Relaxed point defects in YICl2 (Cmcm)

Each is one defect in a periodic cell, named by the atoms that it adds and removes. Nearby atoms may have rearranged, and its site needn't be the most stable one. Unless it was free, the lattice is the bulk crystal's, which may come from another functional.

I in place of one Y atom (Cl24I13Y11, charge +1, atomic moments summing to 0.8 μB), relaxed in r2SCAN+rVV10:
48
Lattice="-11.876 0 0 -5.938 -6.5609 8.5807 -5.938 6.5609 8.5807" pbc="T T T"
I -5.934 0.902 2.143
I -1.939 0.91 2.148
I -9.93 0.904 2.154
Cl -11.884 -2.165 3.683
Cl -7.994 -2.119 3.664
Cl -3.885 -2.123 3.668
Cl -7.881 2.155 4.898
Cl -3.99 2.158 4.901
Cl -11.884 2.042 5.131
Y -15.838 -3.187 6.397
Y -11.872 -3.204 6.424
Y -7.919 -3.181 6.397
I -5.94 -0.896 6.426
Y -5.936 3.359 6.445
I -13.86 -0.863 6.495
I -9.898 -0.87 6.466
Y -13.856 3.383 6.466
Y -9.9 3.374 6.468
Cl -5.946 -4.516 7.728
Cl -13.819 -4.406 7.972
Cl -9.926 -4.404 7.968
Cl -15.843 2.155 7.975
Cl -7.913 2.151 7.97
Cl -11.883 2.231 8.101
Cl -15.735 -2.151 9.126
Cl -8.007 -2.151 9.135
Cl -11.871 -2.103 9.185
Cl -17.824 4.396 9.188
Cl -13.932 4.442 9.202
Cl -9.826 4.436 9.2
I -17.798 -3.638 10.72
Y -13.808 -3.25 10.725
Y -9.93 -3.248 10.727
I -17.817 0.802 10.725
I -13.844 0.864 10.722
I -9.906 0.869 10.718
Y -15.857 3.1 10.725
Y -7.905 3.096 10.725
Y -11.88 3.229 10.723
Cl -15.732 -2.151 12.321
Cl -19.888 -2.148 12.315
Cl -11.871 -2.102 12.267
Cl -11.881 2.233 13.341
Cl -19.788 2.151 13.479
Cl -15.843 2.151 13.473
I -21.777 -0.868 14.992
I -17.814 -0.89 15.023
I -13.86 -0.862 14.958

I in place of one Y atom (Cl24I13Y11, charge -1, atomic moments summing to 0.7 μB), loosely relaxed in r2SCAN+rVV10:
48
Lattice="-11.876 0 0 -5.938 -6.5609 8.5807 -5.938 6.5609 8.5807" pbc="T T T"
I -6.074 0.908 2.142
I -2.211 0.637 2.165
I -9.896 0.951 2.175
Cl -11.834 -2.191 3.654
Cl -8.001 -2.146 3.653
Cl -3.937 -2.141 3.658
Cl -4.077 2.102 4.943
Cl -7.858 2.178 4.972
Cl -11.824 2.063 5.188
I -13.798 -0.838 6.32
Y -11.861 -3.174 6.388
Y -7.907 -3.23 6.424
Y -15.801 -3.138 6.402
I -9.878 -0.891 6.419
Y -13.859 3.357 6.4
Y -9.883 3.436 6.43
I -5.951 -0.912 6.456
Y -5.932 3.411 6.476
Cl -5.865 -4.536 7.599
Cl -9.987 -4.457 7.916
Cl -13.796 -4.398 7.884
Cl -15.827 2.14 7.981
Cl -7.918 2.193 8.005
Cl -11.895 2.25 8.122
Cl -15.589 -2.056 9.042
Cl -8.071 -2.251 9.141
Cl -11.841 -2.129 9.183
Cl -17.783 4.378 9.211
Cl -13.936 4.418 9.2
Cl -9.881 4.421 9.192
I -17.819 -3.783 10.658
Y -9.918 -3.381 10.748
Y -13.866 -3.141 10.73
I -17.829 0.793 10.706
I -13.841 0.846 10.701
I -9.89 0.88 10.703
Y -15.843 3.069 10.714
Y -7.911 3.137 10.716
Y -11.896 3.216 10.703
Cl -20.004 -2.205 12.347
Cl -11.854 -2.108 12.276
Cl -15.601 -2.046 12.388
Cl -11.889 2.25 13.27
Cl -15.825 2.123 13.446
Cl -19.786 2.18 13.421
I -17.847 -0.883 14.978
I -21.767 -0.87 15.058
I -13.818 -0.829 15.12

I in place of one Y atom (Cl24I13Y11, charge -3, atomic moments summing to 0.7 μB), loosely relaxed in r2SCAN+rVV10:
48
Lattice="-11.876 0 0 -5.938 -6.5609 8.5807 -5.938 6.5609 8.5807" pbc="T T T"
I -1.983 0.172 2.137
I -5.865 0.845 2.138
I -9.903 0.881 2.137
Cl -11.785 -2.223 3.682
Cl -4.106 -2.157 3.727
Cl -7.974 -2.116 3.671
Cl -3.836 2.03 4.915
Cl -7.832 2.002 4.982
Cl -11.903 2.13 5.123
I -13.796 -0.901 6.325
I -9.977 -0.817 6.254
Y -9.881 3.371 6.355
Y -5.913 3.359 6.371
Y -13.864 3.466 6.384
Y -15.818 -3.191 6.496
Y -11.85 -3.203 6.482
Y -7.921 -3.098 6.465
I -5.918 -0.853 6.549
Cl -5.962 -4.443 7.719
Cl -13.769 -4.56 7.874
Cl -9.768 -4.529 7.942
Cl -15.804 2.162 7.942
Cl -7.934 2.259 8.004
Cl -11.974 2.225 8.072
Cl -8.427 -1.847 8.983
Cl -15.461 -2.163 9.051
Cl -10.043 4.406 9.126
Cl -11.817 -2.309 9.157
Cl -17.724 4.339 9.176
Cl -13.912 4.445 9.182
Y -9.393 -3.656 10.719
Y -13.827 -3.445 10.717
I -18.165 -3.307 10.707
I -13.881 0.847 10.709
I -17.88 0.918 10.709
I -9.919 1.027 10.718
Y -15.848 3.132 10.718
Y -11.946 3.215 10.716
Y -7.97 3.445 10.717
Cl -11.817 -2.309 12.276
Cl -15.463 -2.163 12.382
Cl -20.307 -1.851 12.457
Cl -11.975 2.223 13.355
Cl -19.81 2.258 13.43
Cl -15.801 2.16 13.494
I -17.796 -0.856 14.879
I -13.799 -0.904 15.108
I -21.858 -0.813 15.188

Y in place of one Cl atom (Cl23I12Y13, charge +2, atomic moments summing to 1.2 μB), loosely relaxed in r2SCAN+rVV10:
48
Lattice="-11.876 0 0 -5.938 -6.5609 8.5807 -5.938 6.5609 8.5807" pbc="T T T"
I -9.878 0.793 2.203
I -5.872 0.888 2.19
I -1.929 0.831 2.312
Cl -3.894 -2.187 3.681
Cl -7.979 -2.149 3.724
Cl -11.829 -2.125 3.768
Y -11.753 0.557 4.633
Cl -7.804 2.201 4.871
Cl -3.972 2.309 4.954
Y -9.858 3.433 6.301
Y -15.822 -3.271 6.461
Y -7.892 -3.206 6.48
I -13.856 -0.922 6.514
I -5.896 -0.933 6.455
Y -6.004 3.517 6.453
Y -14.071 3.802 6.476
Y -11.842 -3.353 6.562
I -9.86 -0.853 6.604
Cl -12.121 2.033 6.931
Cl -7.914 2.187 7.932
Cl -13.854 -4.469 8.036
Cl -5.953 -4.424 8.031
Cl -15.885 2.317 7.974
Cl -9.806 -4.431 8.065
Cl -10.14 4.16 9.126
Cl -15.739 -2.187 9.182
Cl -11.859 -2.212 9.197
Cl -7.949 -2.126 9.237
Cl -13.7 4.336 9.199
Cl -17.879 4.444 9.267
Y -17.78 -3.322 10.627
I -13.832 0.878 10.604
Y -7.992 3.097 10.634
I -9.956 0.816 10.665
I -17.808 0.892 10.742
Y -15.819 3.16 10.678
Y -13.797 -3.375 10.79
Y -9.886 -3.331 10.811
Y -11.895 3.173 10.941
Cl -19.656 -2.235 12.34
Cl -15.88 -2.208 12.263
Cl -11.868 -2.049 12.263
Cl -11.896 2.135 13.521
Cl -19.757 2.168 13.504
Cl -15.822 2.169 13.534
I -17.783 -0.751 14.994
I -13.899 -0.772 15.065
I -21.937 -0.58 15.084

Y in place of one Cl atom (Cl23I12Y13, charge +4), loosely relaxed in r2SCAN+rVV10:
48
Lattice="-11.876 0 0 -5.938 -6.5609 8.5807 -5.938 6.5609 8.5807" pbc="T T T"
I -9.966 0.958 2.301
I -5.938 0.994 2.271
I -1.908 0.954 2.288
Cl -11.878 -2.335 3.737
Cl -8.025 -2.188 3.691
Cl -3.852 -2.185 3.689
Y -11.88 0.147 4.497
Cl -7.918 2.376 4.948
Cl -3.954 2.369 4.948
Cl -11.872 2.175 6.268
Y -15.839 -3.216 6.424
Y -7.909 -3.222 6.418
I -5.941 -0.901 6.397
I -13.845 -0.869 6.536
I -9.915 -0.872 6.538
Y -5.932 3.53 6.503
Y -14.048 3.818 6.49
Y -9.698 3.821 6.488
Y -11.873 -3.52 6.666
Cl -15.824 2.247 7.946
Cl -7.924 2.253 7.944
Cl -13.968 -4.411 8.123
Cl -9.784 -4.419 8.123
Cl -5.933 -4.318 8.05
Cl -11.879 -2.17 9.207
Cl -15.717 -2.015 9.195
Cl -8.043 -2.024 9.191
Cl -13.634 4.233 9.182
Cl -10.117 4.244 9.182
Cl -17.811 4.403 9.275
Y -17.817 -3.001 10.454
I -13.785 0.812 10.64
I -9.967 0.814 10.627
Y -15.773 3.028 10.634
Y -7.985 3.036 10.63
I -17.817 0.808 10.717
Y -13.813 -3.223 10.854
Y -9.947 -3.23 10.851
Y -11.877 3.153 10.985
Cl -19.603 -2.193 12.34
Cl -16.027 -2.184 12.341
Cl -11.873 -1.965 12.328
Cl -11.87 2.119 13.527
Cl -19.792 2.121 13.563
Cl -15.838 2.117 13.56
I -21.886 -0.577 15.145
I -17.815 -0.612 15.112
I -13.737 -0.573 15.141

Y in place of one Cl atom (Cl23I12Y13, charge +3, atomic moments summing to 0.6 μB), loosely relaxed in r2SCAN+rVV10:
48
Lattice="-11.876 0 0 -5.938 -6.5609 8.5807 -5.938 6.5609 8.5807" pbc="T T T"
I -9.865 0.757 2.206
I -2.01 0.762 2.2
I -5.937 0.922 2.248
Cl -11.878 -2.232 3.742
Cl -7.992 -2.182 3.703
Cl -3.886 -2.183 3.703
Y -11.878 0.373 4.444
Cl -7.913 2.286 4.95
Cl -3.96 2.287 4.948
Y -15.84 -3.218 6.47
Y -7.905 -3.216 6.471
I -13.854 -0.868 6.53
I -9.903 -0.868 6.532
I -5.938 -0.909 6.453
Y -5.934 3.499 6.472
Y -14.036 3.766 6.469
Y -9.712 3.757 6.473
Y -11.874 -3.388 6.596
Cl -11.877 2.102 6.571
Cl -5.935 -4.426 8.02
Cl -15.836 2.262 7.959
Cl -7.912 2.26 7.96
Cl -13.908 -4.43 8.075
Cl -9.84 -4.429 8.08
Cl -11.881 -2.191 9.214
Cl -15.777 -2.146 9.234
Cl -7.979 -2.144 9.229
Cl -13.64 4.245 9.173
Cl -10.113 4.247 9.176
Cl -17.816 4.423 9.252
Y -17.819 -3.381 10.587
I -13.807 0.833 10.639
I -9.947 0.83 10.633
I -17.812 0.857 10.743
Y -15.793 3.086 10.662
Y -7.965 3.083 10.663
Y -13.836 -3.326 10.814
Y -9.924 -3.323 10.812
Y -11.879 3.149 10.975
Cl -19.625 -2.297 12.342
Cl -16.011 -2.306 12.347
Cl -11.878 -2.056 12.303
Cl -11.874 2.135 13.531
Cl -19.79 2.158 13.543
Cl -15.837 2.16 13.547
I -17.813 -0.668 15.04
I -21.879 -0.614 15.078
I -13.754 -0.616 15.07

Y in place of one Cl atom (Cl23I12Y13, charge +1, atomic moments summing to 0.6 μB), loosely relaxed in r2SCAN+rVV10:
48
Lattice="-11.876 0 0 -5.938 -6.5609 8.5807 -5.938 6.5609 8.5807" pbc="T T T"
I -5.9 0.855 2.167
I -9.936 0.849 2.298
I -1.897 0.87 2.373
Cl -7.979 -2.153 3.707
Cl -3.896 -2.18 3.678
Cl -11.835 -2.1 3.776
Y -11.771 0.609 4.811
Cl -7.796 2.201 4.856
Cl -3.993 2.254 4.908
Y -9.96 3.401 6.175
Y -13.913 3.648 6.293
Y -5.98 3.523 6.446
Y -11.849 -3.352 6.54
Y -15.848 -3.318 6.498
Y -7.876 -3.275 6.504
I -5.906 -0.966 6.45
I -13.895 -0.94 6.554
I -9.824 -0.893 6.624
Cl -12.049 1.944 7.243
Cl -7.915 2.212 7.921
Cl -15.858 2.304 7.942
Cl -13.86 -4.486 8.045
Cl -9.832 -4.473 8.058
Cl -5.95 -4.456 8.057
Cl -10.117 4.228 9.121
Cl -15.786 -2.217 9.191
Cl -11.866 -2.218 9.172
Cl -7.941 -2.179 9.207
Cl -13.691 4.331 9.16
Cl -17.853 4.464 9.261
I -13.832 0.898 10.623
I -9.957 0.865 10.639
Y -7.997 3.145 10.596
Y -15.797 3.189 10.633
I -17.81 0.927 10.725
Y -13.81 -3.383 10.778
Y -9.902 -3.364 10.777
Y -17.818 -3.215 10.842
Y -11.889 3.211 10.895
Cl -15.763 -2.083 12.237
Cl -11.861 -2.059 12.235
Cl -19.871 -2.048 12.255
Cl -11.882 2.128 13.505
Cl -19.767 2.176 13.509
Cl -15.824 2.173 13.526
I -17.795 -0.753 14.924
I -13.885 -0.793 15.058
I -21.841 -0.679 15.083

Y in place of one I atom (Cl24I11Y13, charge +2), loosely relaxed in r2SCAN+rVV10:
48
Lattice="-11.876 0 0 -5.938 -6.5609 8.5807 -5.938 6.5609 8.5807" pbc="T T T"
I -9.819 0.869 2.119
I -2.059 0.873 2.12
I -5.935 0.961 2.142
Cl -7.892 -2.243 3.633
Cl -3.983 -2.248 3.633
Cl -11.88 -2.094 3.708
Cl -11.877 2.104 4.933
Cl -7.914 2.23 4.992
Cl -3.965 2.233 4.989
Y -15.81 -3.231 6.25
Y -7.936 -3.229 6.248
I -5.943 -0.809 6.161
I -13.923 -0.841 6.415
I -9.836 -0.845 6.417
Y -13.813 3.393 6.447
Y -9.94 3.395 6.446
Y -5.937 3.544 6.444
Y -11.875 -3.086 6.467
Cl -5.941 -4.288 7.89
Cl -13.959 -4.211 8.007
Cl -9.788 -4.206 8.009
Cl -11.876 2.064 7.968
Cl -16.057 1.99 8.097
Cl -7.684 1.986 8.102
Y -17.801 0.201 9.146
Cl -11.879 -2.105 9.232
Cl -13.914 4.218 9.16
Cl -9.84 4.217 9.16
Cl -17.815 4.473 9.197
Cl -16.076 -1.931 9.25
Cl -7.67 -1.919 9.252
Y -11.879 2.998 10.677
Y -17.817 -3.562 10.831
Y -13.836 -3.313 10.79
Y -9.922 -3.305 10.789
I -13.998 0.736 10.754
I -9.754 0.737 10.754
Y -7.795 3.147 10.759
Y -15.963 3.152 10.766
Cl -19.736 -2.176 12.301
Cl -15.895 -2.178 12.299
Cl -11.88 -2.098 12.31
Cl -11.875 2.054 13.402
Cl -19.671 2.112 13.477
Cl -15.957 2.116 13.48
I -17.817 -0.878 15.103
I -21.717 -0.83 15.076
I -13.914 -0.83 15.078

Y in place of one I atom (Cl24I11Y13, charge +4), relaxed in r2SCAN+rVV10:
48
Lattice="-11.876 0 0 -5.938 -6.5609 8.5807 -5.938 6.5609 8.5807" pbc="T T T"
I -9.827 0.773 2.111
I -5.928 0.838 2.142
I -2.043 0.777 2.11
Cl -7.803 -2.112 3.654
Cl -4.072 -2.105 3.661
Cl -11.882 -2.057 3.751
Cl -11.873 2.08 4.911
Cl -7.919 2.17 5.044
Cl -3.948 2.172 5.049
I -5.944 -0.801 6.04
Y -15.795 -3.281 6.306
Y -7.953 -3.288 6.303
Y -13.784 3.421 6.388
Y -9.958 3.424 6.386
Y -5.934 3.527 6.432
Y -11.873 -3.078 6.547
I -13.937 -0.86 6.468
I -9.815 -0.862 6.465
Cl -5.937 -4.33 7.905
Cl -13.946 -4.289 8.008
Cl -9.808 -4.298 8.001
Cl -11.872 2.101 7.953
Cl -16.137 1.939 8.228
Cl -7.632 1.948 8.217
Y -17.833 -0.03 8.778
Cl -13.865 4.314 9.13
Cl -9.893 4.319 9.134
Cl -16.071 -1.955 9.197
Cl -7.706 -1.973 9.19
Cl -11.873 -2.158 9.276
Cl -17.818 4.396 9.29
Y -11.88 3.022 10.633
Y -17.814 -3.624 10.832
Y -13.8 -3.441 10.821
Y -9.949 -3.435 10.817
I -14.053 0.884 10.792
I -9.689 0.883 10.794
Y -15.741 3.498 10.869
Y -8.025 3.494 10.87
Cl -19.771 -2.222 12.238
Cl -15.849 -2.227 12.239
Cl -11.874 -2.166 12.317
Cl -11.872 2.106 13.402
Cl -19.675 2.19 13.425
Cl -15.955 2.191 13.419
I -17.814 -0.836 14.979
I -21.727 -0.846 15.075
I -13.899 -0.843 15.077

Y in place of one I atom (Cl24I11Y13, charge +3, atomic moments summing to 0.5 μB), relaxed in r2SCAN+rVV10:
48
Lattice="-11.876 0 0 -5.938 -6.5609 8.5807 -5.938 6.5609 8.5807" pbc="T T T"
I -9.826 0.828 2.114
I -2.039 0.833 2.112
I -5.933 0.89 2.147
Cl -7.89 -2.184 3.637
Cl -3.99 -2.184 3.642
Cl -11.881 -2.102 3.716
Cl -11.873 2.103 4.924
Cl -7.913 2.196 5.017
Cl -3.953 2.199 5.018
I -5.947 -0.793 6.131
Y -15.804 -3.237 6.272
Y -7.946 -3.242 6.27
I -13.917 -0.853 6.441
I -9.837 -0.856 6.442
Y -13.8 3.412 6.416
Y -9.943 3.415 6.416
Y -5.933 3.541 6.432
Y -11.875 -3.094 6.504
Cl -5.938 -4.287 7.894
Cl -13.964 -4.243 8.01
Cl -9.789 -4.25 8.004
Cl -11.871 2.101 7.964
Cl -7.681 1.977 8.146
Cl -16.082 1.966 8.15
Y -17.828 0.117 9.015
Cl -13.911 4.262 9.149
Cl -16.084 -1.908 9.229
Cl -7.689 -1.923 9.221
Cl -9.848 4.268 9.154
Cl -17.814 4.427 9.233
Cl -11.876 -2.148 9.257
Y -11.882 3.033 10.661
Y -17.812 -3.578 10.831
Y -13.817 -3.39 10.809
Y -9.931 -3.382 10.802
I -14.006 0.795 10.767
I -9.744 0.795 10.771
Y -15.862 3.261 10.804
Y -7.902 3.264 10.8
Cl -19.756 -2.193 12.271
Cl -15.863 -2.198 12.274
Cl -11.874 -2.14 12.31
Cl -11.875 2.103 13.397
Cl -19.679 2.134 13.457
Cl -15.952 2.134 13.454
I -17.812 -0.859 15.052
I -21.721 -0.83 15.067
I -13.904 -0.829 15.07

Y in place of one I atom (Cl24I11Y13, charge +1, atomic moments summing to 0.6 μB), loosely relaxed in r2SCAN+rVV10:
48
Lattice="-11.876 0 0 -5.938 -6.5609 8.5807 -5.938 6.5609 8.5807" pbc="T T T"
I -9.879 0.948 2.131
I -5.935 0.926 2.145
I -2.003 0.955 2.13
Cl -7.895 -2.233 3.643
Cl -3.98 -2.238 3.642
Cl -11.88 -2.11 3.695
Cl -11.878 2.221 4.902
Cl -7.912 2.199 5.028
Cl -3.961 2.207 5.024
I -5.939 -0.834 6.234
Y -15.801 -3.226 6.269
Y -7.945 -3.223 6.269
I -13.885 -0.851 6.374
I -9.872 -0.849 6.376
Y -13.823 3.422 6.433
Y -9.926 3.422 6.429
Y -11.873 -3.118 6.45
Y -5.937 3.476 6.483
Cl -5.94 -4.261 7.901
Cl -13.924 -4.286 7.966
Cl -9.822 -4.28 7.967
Cl -11.875 2.095 7.951
Cl -16.064 1.947 8.137
Cl -7.678 1.938 8.142
Cl -11.881 -2.141 9.212
Cl -15.888 -1.965 9.164
Cl -7.86 -1.954 9.163
Cl -13.917 4.237 9.158
Cl -9.834 4.231 9.156
Cl -17.817 4.46 9.198
Y -17.805 0.043 9.318
Y -11.881 3.034 10.676
Y -13.856 -3.351 10.771
Y -17.817 -3.304 10.769
Y -9.902 -3.338 10.771
I -13.956 0.747 10.753
I -9.801 0.751 10.76
Y -15.969 3.132 10.756
Y -7.79 3.123 10.752
Cl -19.839 -2.102 12.311
Cl -15.788 -2.112 12.31
Cl -11.881 -2.147 12.315
Cl -11.875 2.074 13.42
Cl -19.681 2.101 13.455
Cl -15.947 2.104 13.455
I -17.814 -0.851 15.107
I -21.76 -0.835 15.105
I -13.878 -0.834 15.099
